Relaxed crystal structures

Sn5Te4S (R3m), relaxed in r2SCAN+rVV10:
{"group": "R3m", "cell": {"a": 4.398, "c": 53.9}, "sites": [["Sn", "3a", 0, 0, 0], ["Sn", "3a", 0, 0, 0.1944], ["Sn", "3a", 0, 0, 0.3886], ["Sn", "3a", 0, 0, 0.5972], ["Sn", "3a", 0, 0, 0.7915], ["Te", "3a", 0, 0, 0.0882], ["Te", "3a", 0, 0, 0.2967], ["Te", "3a", 0, 0, 0.4911], ["Te", "3a", 0, 0, 0.8939], ["S", "3a", 0, 0, 0.6918]]}

Sb4As2Se3 (C2/m), relaxed in r2SCAN+rVV10:
{"group": "C2/m", "cell": {"a": 14.017, "b": 3.977, "c": 10.52, "beta": 121.88}, "sites": [["Sb", "4i", 0.184, 0, 0.32], ["Sb", "4i", 0.3969, 0, 0.1053], ["As", "4i", 0.4042, 0, 0.5988], ["Se", "2a", 0, 0, 0], ["Se", "4i", 0.1896, 0, 0.8053]]}

Sb4As2Se3 (P-3m1), relaxed in r2SCAN+rVV10:
{"group": "P-3m1", "cell": {"a": 4.016, "c": 17.417}, "sites": [["Se", "1a", 0, 0, 0], ["Sb", "2d", "1/3", "2/3", 0.1075], ["Se", "2d", "1/3", "2/3", 0.8031], ["Sb", "2c", 0, 0, 0.3554], ["As", "2d", "1/3", "2/3", 0.4364]]}

Ga2Se5 (C2/m), relaxed in r2SCAN+rVV10:
{"group": "C2/m", "cell": {"a": 12.459, "b": 3.781, "c": 9.109, "beta": 125.78}, "sites": [["Ga", "4i", 0.3789, 0, 0.6026], ["Se", "2a", 0, 0, 0], ["Se", "4i", 0.1797, 0, 0.6031], ["Se", "4i", 0.4145, 0, 0.115]]}

Ga2Se5 (I4/m), relaxed in r2SCAN+rVV10:
{"group": "I4/m", "cell": {"a": 7.283, "c": 6.425}, "sites": [["Ga", "4d", 0, 0.5, 0.25], ["Se", "2a", 0, 0, 0], ["Se", "8h", 0.1752, 0.3214, 0]]}

CdGa2Se4 (I4/m), relaxed in r2SCAN+rVV10:
{"group": "I4/m", "cell": {"a": 7.51, "c": 6.32}, "sites": [["Ga", "4d", 0, 0.5, 0.25], ["Cd", "2a", 0, 0, 0], ["Se", "8h", 0.1709, 0.3246, 0]]}

In6Se3S2 (R-3m), relaxed in r2SCAN+rVV10:
{"group": "R-3m", "cell": {"a": 3.988, "c": 60.219}, "sites": [["In", "6c", 0, 0, 0.093], ["In", "6c", 0, 0, 0.1841], ["In", "6c", 0, 0, 0.3625], ["Se", "3a", 0, 0, 0], ["Se", "6c", 0, 0, 0.2799], ["S", "6c", 0, 0, 0.4582]]}

In6Se3S2 (P21/m), relaxed in r2SCAN+rVV10:
{"group": "P2_1/m", "cell": {"a": 16.628, "b": 3.892, "c": 9.879, "beta": 99.93}, "sites": [["In", "2e", 0.9087, 0.25, 0.1338], ["In", "2e", 0.1126, 0.75, 0.151], ["In", "2e", 0.6211, 0.25, 0.2014], ["In", "2e", 0.3612, 0.75, 0.0711], ["In", "2e", 0.8138, 0.25, 0.4517], ["In", "2e", 0.5777, 0.25, 0.5557], ["Se", "2e", 0.0558, 0.25, 0.2925], ["Se", "2e", 0.2682, 0.75, 0.2546], ["Se", "2e", 0.4588, 0.25, 0.1954], ["S", "2e", 0.8366, 0.75, 0.2193], ["S", "2e", 0.6558, 0.75, 0.3663]]}
